Relaxed structures from a DFT study of an As dangling bond (backed by one As, one Ga and one In) near the interface of Al2O3 on As-terminated In0.5Ga0.5As(001)

They can include metastable forms and reference structures, such as a clean host or a free molecule. Learned potentials proposed many of the starting structures, and made any amorphous part.

A reaction's end (Al58As56ClGa24H4In24O81, net moment 1 μB), relaxed in r2SCAN under constraints:
248
Lattice="11.849 0 0 0 11.7451 0 -0.5169 -0.4714 31.2563" pbc="T T T"
As 4.085 4.687 0.19
As 1.528 1.306 0.309
As 7.875 2.03 0.271
As 7.903 7.582 0.276
As 10.534 4.792 0.38
H 5.177 5.718 0.442
As 0.571 6.447 0.461
As 3.405 9.31 0.613
As 9.287 9.561 0.676
In 5.675 8.618 1.61
In 11.599 2.787 1.685
In 5.654 2.924 1.68
Ga 2.721 11.4 1.677
In 11.536 8.583 1.772
Ga 8.332 11.651 1.75
Ga 2.523 5.661 1.873
Ga 8.892 5.88 1.878
As 4.089 1.284 3.074
As 9.964 1.259 3.108
As 7.308 4.366 3.144
As 4.066 7.118 3.204
As 1.267 10.096 3.226
As 1.343 4.091 3.328
As 7.11 10.105 3.275
As 10.059 7.252 3.494
Ga 8.619 2.784 4.583
Ga 2.698 8.612 4.645
Ga 2.774 2.686 4.701
In 5.639 5.681 4.717
In 5.587 11.628 4.727
In 11.526 11.564 4.685
In 11.639 5.636 4.792
Ga 8.579 8.703 4.773
As 1.349 1.252 6.14
As 7.278 1.327 6.114
As 4.099 4.163 6.184
As 9.958 4.189 6.159
As 1.38 7.168 6.177
As 7.215 7.191 6.178
As 4.017 10.103 6.153
As 9.97 10.132 6.213
In 11.613 2.748 7.61
Ga 2.73 5.677 7.609
Ga 8.607 5.711 7.61
In 11.6 8.627 7.643
Ga 2.685 11.546 7.648
Ga 8.622 11.618 7.626
In 5.707 2.74 7.67
In 5.641 8.672 7.653
As 4.086 1.261 9.109
As 10.011 1.297 9.084
As 1.352 4.238 9.074
As 7.273 4.26 9.115
As 4.071 7.141 9.081
As 9.979 7.161 9.095
As 1.344 10.091 9.126
As 7.27 10.148 9.093
Ga 2.73 2.775 10.535
Ga 8.675 2.789 10.532
In 11.603 -0.159 10.575
In 5.651 5.71 10.594
In 11.574 5.675 10.558
Ga 2.716 8.585 10.559
Ga 8.634 8.675 10.563
In 5.704 11.582 10.623
As 1.345 1.355 12.001
As 7.323 1.378 12.028
As 1.317 7.136 12.018
As 7.256 7.199 12.021
As 4.132 10.015 12.003
As 10.024 10.129 12.049
As 4.079 4.206 12.064
As 10.032 4.173 12.057
Ga 2.755 -0.182 13.314
Ga 8.621 5.685 13.408
Ga 8.722 -0.045 13.488
Ga 2.636 5.641 13.493
In 11.621 8.634 13.518
In -0.199 2.766 13.614
In 5.76 2.819 13.569
In 5.711 8.618 13.615
As 4.109 1.22 14.795
As 1.39 10.229 14.827
As 3.971 7.084 14.944
As 9.934 7.114 14.873
As 7.378 10.253 14.897
As 10.1 1.311 15.149
As 7.292 4.396 15.061
As 1.361 4.221 15.15
Ga 2.822 8.84 16.279
Ga 8.749 8.756 16.313
In 5.599 -0.219 16.387
Ga 2.762 2.496 16.423
Ga 8.681 2.908 16.469
In 11.503 5.77 16.48
In -0.114 -0.251 16.637
In 5.498 5.7 16.586
As 0.725 7.957 17.505
As 6.56 7.956 17.51
H 8.413 0.301 17.725
As 2.109 0.555 17.796
As 7.311 1.344 17.774
As 4.557 3.487 17.753
As 10.607 9.441 17.927
As 4.64 9.579 17.869
As 9.989 4.497 18.244
H 1.038 7.655 18.956
Al 3.031 3.97 19.445
O 9.645 -0.218 19.726
O 1.433 4.687 19.745
O 6.905 5.91 19.818
Al -0.141 3.771 19.856
Al 6.946 7.864 19.9
O 0.031 1.987 19.966
Al 8.657 5.723 19.972
Al 1.601 1.076 20.093
Al 7.506 1.761 20.198
O 6.979 9.644 20.15
O 4.575 0.386 20.289
O 8.799 7.501 20.398
Al 10.441 1.068 20.498
O 9.173 2.353 20.515
Al 8.377 10.687 20.504
O 2.774 2.512 20.65
O 3.853 5.18 20.556
Al 5.677 10.854 20.614
Al 4.539 1.996 20.749
O 6.143 2.821 20.7
Al 5.507 5.771 20.878
O 7.176 0.184 20.958
Al 2.16 5.861 21.04
O 5.488 7.541 21.075
O 1.177 -0.089 21.303
O 2.669 7.539 21.392
O 11.171 3.91 21.574
O 8.776 4.978 21.601
O 0.421 6.419 21.595
Al 9.884 8.267 21.652
O -0.272 8.928 21.851
O 9.163 9.889 21.87
Al 9.386 3.344 22.009
Al 4.175 8.35 21.992
O 4.785 10.064 21.993
O 10.536 0.745 22.27
O 6.282 5.157 22.403
Al 1.118 7.884 22.377
Al 0.686 10.438 22.399
O 4.455 2.688 22.484
Al 6.227 3.355 22.453
O 2.01 4.772 22.493
O 7.844 2.579 22.64
Al 0.211 5.017 22.626
Al 2.741 3.207 22.744
Al 7.976 5.922 22.922
O 9.342 7.182 22.984
O 1.987 9.422 23.006
Al 9.778 10.858 23.223
O 1.27 2.419 23.316
Al 11.447 1.812 23.365
Al 4.862 11.005 23.555
O 5.952 0.777 23.726
O 10.155 3.003 23.664
O 4.147 7.741 23.692
O 11.445 10.768 23.845
O 8.531 0.055 24.013
Al 7.533 1.509 24.018
O 3.594 0.543 24.079
O 1.266 7.331 24.08
O 7.145 7.086 24.214
O 6.166 3.177 24.302
O -0.374 5.193 24.318
O 6.203 10.036 24.347
Al 4.69 1.966 24.407
O 8.37 4.875 24.391
Al 2.632 8.607 24.535
O 9.104 9.469 24.508
O 3.269 3.316 24.6
Al 8.861 7.75 24.615
Al 5.445 7.215 24.757
O 3.84 9.994 24.808
Al 10.008 4.277 24.902
Al 7.774 10.484 24.963
O -0.006 1.399 25.051
Al 6.728 4.65 25.101
Al 1.55 2.394 25.21
O 5.168 5.51 25.236
Al 0.858 6.109 25.312
Al -0.112 -0.294 25.481
Al 3.072 -0.277 25.62
O 7.952 1.671 25.822
Al 3.655 4.65 25.765
O 1.438 10.71 25.806
O 2.521 5.922 25.916
O 9.62 7.045 25.974
Al 5.371 9.871 25.963
O 5.002 1.972 26.233
O 1.023 3.714 26.218
O 2.511 1.313 26.261
O 5.377 8.115 26.291
O 2.324 8.448 26.289
O 9.907 3.444 26.454
O 10.364 0.022 26.578
Al 9.584 1.633 26.649
O 7.145 10.279 26.587
O 6.85 4.103 26.745
Al 6.609 2.338 26.761
O 0.355 6.726 26.915
O 4.442 11.114 26.86
Al 10.663 7.614 27.238
O 11.258 9.297 27.269
Al 1.239 9.597 27.278
O 3.606 3.899 27.404
Al 2.223 7.014 27.449
Al 3.572 2.086 27.474
Al 1.139 3.702 27.953
Al 5.267 7.642 28.025
O 0.662 11.31 28.139
O 3.896 6.548 28.234
Al 10.769 10.799 28.231
Al 9.733 3.73 28.296
Al 6.79 4.845 28.342
Al 7.735 10.071 28.25
O 9.412 1.97 28.414
O 6.934 2.07 28.441
O 6.641 6.583 28.366
O 8.398 8.501 28.416
O 1.941 2.214 28.572
O 1.861 8.481 28.614
Al 4.801 11.239 28.619
O -0.455 4.147 28.67
O 8.501 4.933 28.745
O 1.742 5.321 28.678
O 9.06 11.173 28.71
O 10.363 6.792 28.808
O 4.764 9.168 28.784
O 4.483 1.369 28.855
Al 3.667 4.909 28.946
Al 8.456 6.866 29.045
O 6.572 11.216 28.996
Al 1.699 0.52 29.215
Al 8.028 0.835 29.209
O 5.452 4.127 29.239
O 3.069 11.059 29.224
Al -0.035 5.792 29.277
Al 3.119 9.289 29.577
Al 5.68 2.37 29.695
Cl -0.467 10.091 30.36
H 9.01 9.316 30.477

A reaction's end (Al58As56ClGa24H4In24O81, net moment 1 μB), relaxed in r2SCAN under constraints:
248
Lattice="11.849 0 0 0 11.7451 0 -0.5169 -0.4714 31.2563" pbc="T T T"
As 4.088 4.695 0.198
As 1.889 1.633 0.299
As 7.87 2.088 0.259
As 7.96 7.63 0.272
As 10.58 4.823 0.39
H 5.159 5.774 0.398
As 0.593 6.51 0.533
As 3.422 9.372 0.643
As 9.303 9.629 0.665
In 11.711 2.725 1.545
In 5.697 8.617 1.605
Ga 2.66 11.512 1.614
In 5.623 2.925 1.698
Ga 8.375 -0.014 1.752
Ga 2.536 5.646 1.906
Ga 8.91 5.88 1.873
In 11.462 8.632 1.881
As 4.115 1.263 3.111
As 10.02 1.32 3.079
As 7.315 4.371 3.132
As 4.088 7.127 3.203
As 1.297 10.133 3.215
As 7.183 10.102 3.237
As 1.335 4.062 3.32
As 10.053 7.206 3.544
Ga 8.649 2.806 4.572
Ga 2.719 8.637 4.634
Ga 2.801 2.695 4.696
In 5.665 5.692 4.716
In 5.646 11.633 4.724
In 11.544 11.59 4.669
In 11.684 5.611 4.806
Ga 8.604 8.703 4.793
As 1.37 1.262 6.141
As 7.323 1.336 6.114
As 4.056 10.108 6.146
As 4.118 4.178 6.184
As 9.977 4.193 6.173
As 1.406 7.182 6.171
As 7.229 7.197 6.192
As 9.999 10.15 6.21
In 11.632 2.746 7.615
Ga 2.751 5.689 7.608
Ga 8.626 5.716 7.617
In 11.621 8.635 7.636
Ga 2.71 11.553 7.636
Ga 8.65 11.626 7.632
In 5.728 2.744 7.657
In 5.654 8.675 7.664
As 4.105 1.269 9.105
As 10.032 1.3 9.098
As 1.369 4.247 9.074
As 7.289 4.259 9.117
As 4.086 7.145 9.093
As 10 7.171 9.096
As 1.368 10.095 9.123
As 7.289 10.154 9.096
Ga 2.745 2.779 10.531
Ga 8.689 2.791 10.537
In 5.718 -0.159 10.621
In 5.666 5.708 10.595
In 11.589 5.678 10.558
Ga 2.729 8.59 10.564
Ga 8.65 8.679 10.563
In 11.625 11.584 10.575
As 1.361 1.359 12.002
As 7.335 1.379 12.034
As 1.329 7.139 12.024
As 7.27 7.2 12.02
As 4.146 10.021 12.008
As 4.089 4.208 12.067
As 10.044 4.18 12.063
As 10.04 10.132 12.052
Ga 2.765 -0.179 13.317
Ga 8.63 5.689 13.412
Ga 8.734 -0.045 13.49
Ga 2.646 5.641 13.496
In -0.219 8.634 13.521
In -0.188 2.766 13.614
In 5.766 2.819 13.569
In 5.721 8.615 13.614
As 4.114 1.222 14.803
As 1.401 10.228 14.832
As 9.941 7.118 14.88
As 7.39 10.248 14.899
As 3.982 7.081 14.951
As 7.296 4.396 15.064
As 10.109 1.311 15.152
As 1.37 4.218 15.156
Ga 2.829 8.835 16.283
Ga 8.76 8.758 16.324
In 5.605 -0.226 16.379
Ga 2.763 2.491 16.431
Ga 8.685 2.906 16.464
In 11.508 5.767 16.48
In 5.507 5.697 16.595
In -0.107 11.49 16.639
As 0.734 7.951 17.51
As 6.564 7.956 17.518
H 8.412 0.298 17.724
As 2.112 0.552 17.808
As 7.31 1.34 17.763
As 4.549 3.482 17.776
As 10.62 9.438 17.94
As 4.646 9.581 17.874
As 9.977 4.495 18.236
H 1.056 7.652 18.962
Al 3.009 3.976 19.45
O 9.62 -0.234 19.725
Al -0.159 3.754 19.84
O 1.409 4.687 19.751
O 6.886 5.909 19.825
Al 6.929 7.857 19.91
O 0.015 1.968 19.965
Al 8.642 5.719 19.966
Al 1.588 1.062 20.103
Al 7.489 1.748 20.183
O 6.956 9.633 20.17
O 4.547 0.381 20.299
O 8.787 7.494 20.401
Al 10.419 1.054 20.491
O 9.155 2.34 20.506
Al 8.353 10.677 20.512
O 3.829 5.186 20.564
Al 5.648 10.845 20.614
Al 4.529 2.001 20.728
O 2.75 2.518 20.675
O 6.137 2.818 20.692
Al 5.487 5.768 20.884
O 7.151 0.178 20.954
Al 2.137 5.868 21.049
O 5.468 7.535 21.093
O 1.174 -0.1 21.321
O 2.649 7.54 21.425
O 11.147 3.896 21.554
O 8.759 4.968 21.593
O 0.402 6.426 21.615
Al 9.877 8.259 21.654
O -0.281 8.923 21.882
O 9.148 9.879 21.874
Al 9.363 3.331 21.997
Al 4.158 8.342 22.018
O 4.765 10.056 22.008
O 10.514 0.732 22.263
Al 6.217 3.346 22.445
O 6.268 5.149 22.403
Al 1.105 7.877 22.427
Al 0.681 10.43 22.419
O 4.448 2.679 22.476
O 1.982 4.761 22.49
O 7.83 2.563 22.638
Al 0.181 5 22.601
Al 2.721 3.188 22.696
Al 7.963 5.918 22.911
O 9.333 7.173 22.982
O 1.962 9.413 23.067
Al 9.76 10.849 23.225
O 1.251 2.405 23.299
Al 11.426 1.802 23.354
O 10.134 2.99 23.649
Al 4.852 10.992 23.567
O 5.938 0.765 23.736
O 4.129 7.738 23.721
O 11.428 10.782 23.852
O 8.517 0.043 24.027
Al 7.517 1.498 24.019
O 3.584 0.53 24.067
O 1.265 7.319 24.134
O 7.137 7.083 24.208
O 6.154 3.171 24.295
O 11.443 5.178 24.285
Al 4.674 1.965 24.391
O 8.356 4.867 24.375
O 6.185 10.028 24.369
O 9.091 9.457 24.516
O 3.25 3.318 24.575
Al 8.854 7.736 24.613
Al 2.615 8.588 24.606
Al 5.443 7.212 24.76
O 3.815 9.98 24.848
Al 9.985 4.264 24.885
Al 7.762 10.47 24.983
O -0.03 1.425 25.057
Al 6.724 4.641 25.09
Al 1.534 2.424 25.179
O 5.171 5.504 25.232
Al 0.858 6.009 25.295
Al -0.132 -0.272 25.472
Al 3.065 -0.258 25.613
Al 3.669 4.635 25.745
O 7.926 1.664 25.826
O 1.423 10.731 25.81
O 2.55 5.928 25.884
O 9.604 7.011 25.967
Al 5.361 9.869 25.988
O 2.488 1.335 26.224
O 4.97 2.009 26.225
O 1.012 3.793 26.159
O 5.356 8.105 26.294
O 9.894 3.434 26.44
O 2.327 8.462 26.437
O 10.35 0.01 26.58
Al 9.559 1.623 26.647
O 7.134 10.263 26.61
O 6.849 4.108 26.738
Al 6.583 2.346 26.762
O 4.453 11.161 26.842
O 0.365 6.709 26.859
Al 10.673 7.567 27.211
O 11.257 9.266 27.222
Al 1.202 9.66 27.263
O 3.568 3.924 27.402
Al 2.179 6.892 27.42
Al 3.527 2.109 27.464
Al 1.114 3.724 27.913
Al 5.239 7.628 28.019
Al 10.715 10.745 28.214
O 0.617 11.261 28.198
Al 9.706 3.724 28.281
Al 6.786 4.86 28.331
O 3.837 6.567 28.261
Al 7.716 10.066 28.289
O 9.381 1.97 28.403
O 6.907 2.086 28.442
O 6.621 6.593 28.369
O 8.408 8.508 28.429
O 1.891 2.217 28.495
Al 4.799 -0.402 28.587
O 11.374 4.108 28.659
O 8.493 4.939 28.741
O 1.69 5.348 28.657
O 9.042 11.181 28.728
O 4.461 1.423 28.844
O 10.378 6.761 28.793
O 1.753 8.573 28.768
O 4.764 9.165 28.756
Al 3.663 4.906 28.969
O 6.549 11.241 28.996
Al 8.462 6.883 29.069
Al 8.007 0.852 29.218
O 5.437 4.157 29.219
O 3.068 11.089 29.168
Al 1.644 0.544 29.256
Al -0.116 5.706 29.394
H 1.025 8.645 29.446
Al 5.663 2.41 29.709
Al 3.24 9.384 29.657
Cl 11.256 9.709 30.223

A reaction's end (Al58As56ClGa24H4In24O81, net moment 1 μB), relaxed in r2SCAN under constraints:
248
Lattice="11.849 0 0 0 11.7451 0 -0.5169 -0.4714 31.2563" pbc="T T T"
H 0.221 0.187 0.133
As 4.083 4.722 0.197
As 1.328 1.197 0.299
As 7.886 2.099 0.257
As 7.963 7.663 0.267
As 10.549 4.845 0.392
H 5.187 5.743 0.431
As 0.565 6.519 0.468
As 3.405 9.351 0.613
As 9.285 9.669 0.696
In 5.698 8.662 1.566
Ga 8.35 0.025 1.748
In 11.628 2.888 1.734
In 5.666 2.97 1.683
Ga 2.721 11.432 1.7
In 11.483 8.647 1.811
Ga 2.528 5.735 1.864
Ga 8.906 5.923 1.882
As 4.106 1.313 3.063
As 9.995 1.325 3.123
As 7.322 4.404 3.15
As 4.098 7.167 3.191
As 1.28 10.116 3.241
As 7.17 10.131 3.23
As 1.393 4.155 3.347
As 10.071 7.26 3.526
Ga 8.634 2.825 4.598
Ga 2.722 8.641 4.647
Ga 2.802 2.713 4.706
In 5.651 5.721 4.714
In 5.621 11.649 4.698
In 11.545 11.599 4.688
In 11.667 5.661 4.816
Ga 8.603 8.73 4.783
As 1.371 1.283 6.141
As 7.293 1.351 6.109
As 4.05 10.133 6.143
As 4.125 4.193 6.186
As 9.978 4.216 6.174
As 1.409 7.2 6.186
As 7.231 7.221 6.182
As 9.991 10.165 6.216
Ga 8.638 -0.101 7.627
In 11.633 2.77 7.618
Ga 2.752 5.701 7.615
Ga 8.625 5.741 7.615
In 11.622 8.657 7.645
Ga 2.713 11.575 7.642
In 5.728 2.764 7.67
In 5.66 8.7 7.657
As 4.107 1.286 9.109
As 10.031 1.317 9.087
As 1.373 4.261 9.077
As 7.295 4.281 9.115
As 4.094 7.163 9.084
As 10.002 7.188 9.095
As 1.371 10.118 9.123
As 7.29 10.171 9.095
Ga 2.749 2.794 10.537
Ga 8.694 2.808 10.534
In 5.722 -0.143 10.624
In 11.624 -0.141 10.575
In 5.67 5.728 10.596
In 11.591 5.694 10.558
Ga 2.735 8.605 10.559
Ga 8.653 8.695 10.565
As 1.364 1.373 12.002
As 7.342 1.395 12.028
As 1.336 7.154 12.015
As 7.278 7.215 12.021
As 4.152 10.032 12.002
As 10.045 10.146 12.05
As 4.098 4.222 12.065
As 10.051 4.191 12.057
Ga 2.772 -0.17 13.312
Ga 8.638 5.698 13.411
Ga 8.739 -0.031 13.488
Ga 2.651 5.655 13.49
In -0.213 8.644 13.518
In -0.184 2.78 13.615
In 5.776 2.831 13.57
In 5.728 8.631 13.614
As 4.125 1.229 14.793
As 1.407 10.239 14.822
As 3.987 7.096 14.939
As 9.951 7.124 14.876
As 7.396 10.263 14.896
As 10.114 1.322 15.148
As 1.377 4.233 15.148
As 7.308 4.406 15.062
Ga 2.836 8.848 16.275
Ga 8.766 8.766 16.314
In 5.614 -0.211 16.385
Ga 2.776 2.504 16.419
Ga 8.693 2.914 16.472
In 11.516 5.774 16.483
In -0.101 -0.246 16.631
In 5.507 5.706 16.582
As 0.742 7.962 17.501
As 6.573 7.959 17.504
H 8.426 0.308 17.731
As 4.569 3.493 17.747
As 2.12 0.56 17.788
As 7.322 1.348 17.775
As 10.625 9.447 17.927
As 4.656 9.583 17.864
As 9.998 4.489 18.239
H 1.063 7.667 18.952
Al 3.034 3.947 19.442
O 9.643 -0.237 19.731
O 1.435 4.665 19.741
O 6.905 5.894 19.809
Al -0.14 3.751 19.854
Al 6.948 7.848 19.894
O 0.028 1.967 19.964
Al 8.658 5.707 19.965
Al 1.599 1.059 20.088
Al 7.502 1.746 20.203
O 6.978 9.626 20.155
O 4.569 0.363 20.297
O 8.801 7.485 20.385
Al 10.44 1.048 20.504
O 9.172 2.333 20.519
Al 8.374 10.671 20.509
O 2.774 2.49 20.64
O 3.853 5.161 20.553
Al 5.675 10.834 20.617
O 6.133 2.799 20.706
Al 4.531 1.971 20.763
Al 5.507 5.751 20.869
O 7.172 0.168 20.959
Al 2.162 5.84 21.036
O 5.489 7.522 21.068
O 1.171 -0.109 21.294
O 2.672 7.52 21.387
O 11.168 3.892 21.57
O 8.772 4.96 21.593
O 0.423 6.398 21.584
Al 9.882 8.248 21.643
O -0.274 8.907 21.84
O 9.159 9.868 21.873
Al 9.383 3.328 22.011
Al 4.179 8.33 21.987
O 4.788 10.044 22.001
O 10.534 0.722 22.277
O 6.277 5.138 22.396
Al 1.118 7.866 22.364
Al 0.679 10.419 22.392
O 4.443 2.669 22.492
Al 6.219 3.337 22.457
O 2.007 4.75 22.491
O 7.839 2.562 22.642
Al 0.209 4.999 22.618
Al 2.733 3.189 22.767
Al 7.968 5.901 22.913
O 9.329 7.166 22.972
O 1.982 9.406 23.001
Al 9.77 10.83 23.23
O 1.26 2.397 23.332
Al 11.436 1.791 23.378
Al 4.861 10.988 23.563
O 5.948 0.763 23.728
O 10.151 2.99 23.667
O 4.149 7.725 23.689
O 11.44 10.732 23.844
O 8.527 0.033 24.02
Al 7.532 1.489 24.017
O 3.591 0.527 24.09
O 1.274 7.305 24.062
O 7.136 7.063 24.212
O 6.158 3.166 24.306
O -0.371 5.173 24.31
Al 4.686 1.95 24.414
O 8.363 4.855 24.379
O 6.201 10.027 24.364
Al 2.635 8.585 24.521
O 9.091 9.445 24.518
O 3.262 3.296 24.608
Al 8.851 7.726 24.604
Al 5.439 7.199 24.762
O 3.834 9.978 24.814
Al 10.004 4.272 24.902
Al 7.772 10.47 24.988
O -0.023 1.362 25.061
Al 6.726 4.64 25.1
Al 1.532 2.364 25.225
O 5.162 5.494 25.241
Al 0.864 6.09 25.294
Al -0.136 -0.341 25.484
Al 3.069 -0.292 25.631
O 7.949 1.661 25.818
Al 3.657 4.624 25.773
O 1.433 10.718 25.845
O 2.521 5.893 25.908
O 9.619 6.984 25.939
Al 5.368 9.86 25.976
O 4.995 1.963 26.24
O 1.008 3.682 26.232
O 2.505 1.296 26.275
O 5.375 8.101 26.296
O 2.315 8.423 26.267
O 9.903 3.433 26.451
O 10.334 -0.013 26.57
Al 9.583 1.615 26.649
O 7.134 10.277 26.61
O 6.849 4.098 26.746
Al 6.606 2.332 26.753
O 0.363 6.698 26.896
O 4.438 11.105 26.868
O 11.251 9.267 27.113
Al 10.666 7.574 27.19
Al 1.222 9.558 27.259
O 3.588 3.876 27.415
Al 2.222 6.991 27.432
Al 3.564 2.065 27.488
Al 1.128 3.678 27.965
Al 5.262 7.63 28.029
O 3.892 6.53 28.224
Al 10.708 10.689 28.188
O 0.586 11.232 28.221
Al 9.725 3.722 28.288
Al 6.785 4.839 28.345
Al 7.717 10.059 28.284
O 9.403 1.962 28.41
O 6.924 2.055 28.431
O 6.637 6.577 28.384
O 8.395 8.493 28.393
O 1.919 2.18 28.591
O 1.87 8.458 28.59
Al 4.79 11.236 28.628
O -0.463 4.121 28.687
O 1.733 5.3 28.682
O 10.349 6.737 28.75
O 9.046 11.168 28.723
O 8.49 4.912 28.76
O 4.754 9.158 28.784
O 4.475 1.36 28.872
Al 3.657 4.899 28.947
Al 8.468 6.869 29.037
O 6.555 11.211 29.023
Al 1.649 0.49 29.216
Al 8.025 0.834 29.207
O 5.444 4.118 29.234
O 3.043 11.056 29.212
Al -0.048 5.775 29.282
Al 3.104 9.283 29.562
Al 5.682 2.367 29.687
Cl 11.176 9.471 30.065

A reaction's end (Al58As56ClGa24H4In24O81, net moment 1 μB), relaxed in r2SCAN:
248
Lattice="11.849 0 0 0 11.7451 0 -0.5169 -0.4714 31.2563" pbc="T T T"
H 0.231 0.193 0.146
As 4.089 4.72 0.202
As 1.342 1.197 0.312
As 7.893 2.09 0.257
As 7.997 7.676 0.265
As 10.562 4.846 0.398
H 5.197 5.738 0.431
As 0.575 6.525 0.481
As 3.416 9.346 0.622
As 9.373 9.683 0.613
In 5.722 8.662 1.557
Ga 8.402 0.003 1.735
In 11.637 2.89 1.742
In 5.678 2.961 1.683
Ga 2.732 11.428 1.709
Ga 2.541 5.738 1.871
Ga 8.913 5.925 1.878
In 11.487 8.636 1.856
As 4.116 1.311 3.069
As 10.006 1.329 3.129
As 7.328 4.404 3.148
As 4.113 7.174 3.192
As 7.194 10.131 3.216
As 1.294 10.115 3.256
As 1.404 4.157 3.352
As 10.066 7.247 3.542
Ga 8.639 2.827 4.601
Ga 2.809 2.713 4.712
In 5.659 5.721 4.715
Ga 2.738 8.641 4.657
In 5.642 11.642 4.688
In 11.554 11.602 4.695
In 11.677 5.658 4.825
Ga 8.605 8.733 4.786
As 1.376 1.287 6.148
As 7.297 1.352 6.111
As 4.064 10.14 6.146
As 4.129 4.197 6.189
As 9.982 4.218 6.181
As 1.414 7.203 6.192
As 7.233 7.223 6.187
As 9.994 10.168 6.219
Ga 8.641 -0.098 7.631
In 11.635 2.772 7.625
Ga 2.756 5.702 7.62
Ga 8.627 5.744 7.62
In 11.623 8.66 7.649
Ga 2.72 11.577 7.645
In 5.729 2.765 7.673
In 5.662 8.701 7.664
As 4.109 1.289 9.115
As 10.031 1.319 9.093
As 1.374 4.264 9.083
As 7.296 4.283 9.118
As 4.095 7.166 9.09
As 10.002 7.191 9.101
As 1.374 10.121 9.125
As 7.293 10.174 9.101
Ga 2.749 2.797 10.543
Ga 8.693 2.812 10.539
In 5.723 -0.14 10.628
In 11.625 -0.14 10.579
In 5.671 5.73 10.6
In 11.591 5.698 10.563
Ga 2.735 8.608 10.563
Ga 8.655 8.699 10.571
As 1.363 1.375 12.007
As 7.341 1.399 12.034
As 1.335 7.158 12.02
As 7.277 7.218 12.025
As 4.151 10.036 12.006
As 4.097 4.226 12.07
As 10.05 4.195 12.063
As 10.045 10.149 12.056
Ga 2.77 -0.167 13.317
Ga 8.636 5.701 13.417
Ga 8.738 -0.028 13.493
Ga 2.65 5.659 13.495
In -0.213 8.648 13.525
In -0.185 2.783 13.62
In 5.774 2.835 13.575
In 5.727 8.633 13.618
As 4.123 1.232 14.798
As 1.407 10.241 14.829
As 3.986 7.1 14.945
As 9.95 7.128 14.882
As 7.394 10.266 14.9
As 7.306 4.409 15.068
As 10.112 1.325 15.154
As 1.375 4.236 15.153
Ga 2.835 8.85 16.283
Ga 8.765 8.77 16.32
In 5.613 -0.208 16.389
Ga 2.775 2.508 16.423
Ga 8.692 2.918 16.477
In 11.515 5.777 16.488
In -0.102 -0.241 16.635
In 5.505 5.709 16.588
As 0.741 7.964 17.508
As 6.573 7.961 17.51
H 8.426 0.308 17.732
As 2.119 0.564 17.794
As 7.322 1.349 17.778
As 4.569 3.494 17.752
As 10.625 9.451 17.932
As 4.658 9.587 17.87
As 9.997 4.489 18.243
H 1.062 7.669 18.96
Al 3.031 3.945 19.445
O 9.639 -0.241 19.737
O 1.431 4.663 19.745
O 6.903 5.891 19.814
Al -0.142 3.747 19.858
Al 6.945 7.844 19.9
O 0.025 1.962 19.97
Al 8.656 5.703 19.969
Al 1.597 1.056 20.094
Al 7.499 1.743 20.206
O 6.974 9.621 20.164
O 4.563 0.361 20.302
O 8.799 7.481 20.39
Al 10.436 1.044 20.508
O 9.169 2.33 20.523
Al 8.369 10.667 20.515
O 2.771 2.49 20.649
O 3.85 5.159 20.557
Al 5.667 10.829 20.618
O 6.13 2.798 20.709
Al 4.529 1.969 20.767
Al 5.504 5.747 20.873
O 7.165 0.165 20.961
Al 2.159 5.838 21.039
O 5.486 7.517 21.073
O 1.17 -0.113 21.3
O 2.668 7.518 21.393
O 11.165 3.888 21.573
O 8.768 4.955 21.597
O 0.418 6.395 21.589
Al 9.879 8.244 21.648
O -0.277 8.902 21.845
O 9.156 9.864 21.878
Al 9.379 3.325 22.015
Al 4.175 8.326 21.993
O 4.779 10.04 22.003
O 10.532 0.719 22.282
O 6.274 5.134 22.4
Al 1.114 7.861 22.373
Al 0.676 10.414 22.396
O 4.443 2.664 22.496
Al 6.217 3.333 22.461
O 2.005 4.75 22.494
O 7.835 2.555 22.644
Al 0.206 4.995 22.621
Al 2.732 3.187 22.763
Al 7.965 5.897 22.917
O 9.326 7.162 22.976
O 1.976 9.4 23.012
Al 9.766 10.826 23.235
O 1.258 2.398 23.33
Al 11.434 1.793 23.376
Al 4.851 10.982 23.566
O 5.942 0.756 23.736
O 10.147 2.987 23.669
O 4.144 7.72 23.695
O 11.437 10.728 23.848
O 8.519 0.026 24.022
Al 7.526 1.484 24.021
O 3.583 0.523 24.093
O 1.271 7.297 24.07
O 7.133 7.059 24.216
O 6.156 3.16 24.31
O -0.374 5.167 24.312
Al 4.681 1.945 24.417
O 8.359 4.85 24.382
O 6.19 10.016 24.362
Al 2.629 8.576 24.532
O 9.086 9.44 24.524
O 3.258 3.294 24.61
Al 8.848 7.72 24.61
Al 5.436 7.194 24.767
O 3.824 9.974 24.82
Al 10 4.269 24.905
Al 7.76 10.461 24.984
O -0.021 1.364 25.058
Al 6.723 4.636 25.104
Al 1.532 2.368 25.223
O 5.16 5.489 25.245
Al 0.862 6.077 25.301
Al -0.136 -0.337 25.481
Al 3.061 -0.295 25.637
O 7.946 1.657 25.821
Al 3.653 4.62 25.778
O 2.521 5.893 25.915
O 9.617 6.974 25.942
O 1.424 10.72 25.865
Al 5.358 9.855 25.978
O 4.988 1.961 26.244
O 1.007 3.687 26.231
O 2.499 1.296 26.276
O 5.367 8.096 26.299
O 2.307 8.423 26.281
O 9.9 3.43 26.454
O 10.34 -0.011 26.573
O 7.121 10.275 26.607
Al 9.577 1.614 26.653
Al 6.601 2.328 26.755
O 6.846 4.093 26.75
O 0.359 6.692 26.898
O 4.43 11.102 26.871
O 11.241 9.258 27.132
Al 10.662 7.564 27.196
Al 1.211 9.554 27.274
O 3.58 3.873 27.42
Al 2.211 6.986 27.441
Al 3.558 2.061 27.492
Al 1.124 3.676 27.966
Al 5.255 7.624 28.032
O 3.883 6.528 28.233
Al 10.691 10.691 28.181
Al 9.722 3.72 28.292
Al 6.782 4.834 28.35
Al 7.703 10.053 28.279
O 0.573 11.211 28.257
O 6.916 2.048 28.432
O 9.397 1.96 28.413
O 6.628 6.571 28.389
O 8.385 8.487 28.384
O 1.909 2.173 28.591
O 1.85 8.453 28.607
Al 4.782 11.23 28.631
O -0.466 4.117 28.69
O 1.727 5.297 28.689
O 9.028 11.169 28.704
O 8.487 4.91 28.762
O 10.348 6.736 28.76
O 4.744 9.152 28.785
O 4.468 1.356 28.877
Al 3.653 4.895 28.954
Al 8.461 6.867 29.044
O 6.544 11.202 29.026
Al 1.645 0.485 29.227
Al 8.014 0.829 29.208
O 5.44 4.112 29.236
O 3.036 11.049 29.215
Al -0.054 5.768 29.298
Al 3.098 9.276 29.569
Al 5.678 2.361 29.692
Cl 11.066 9.488 30.099
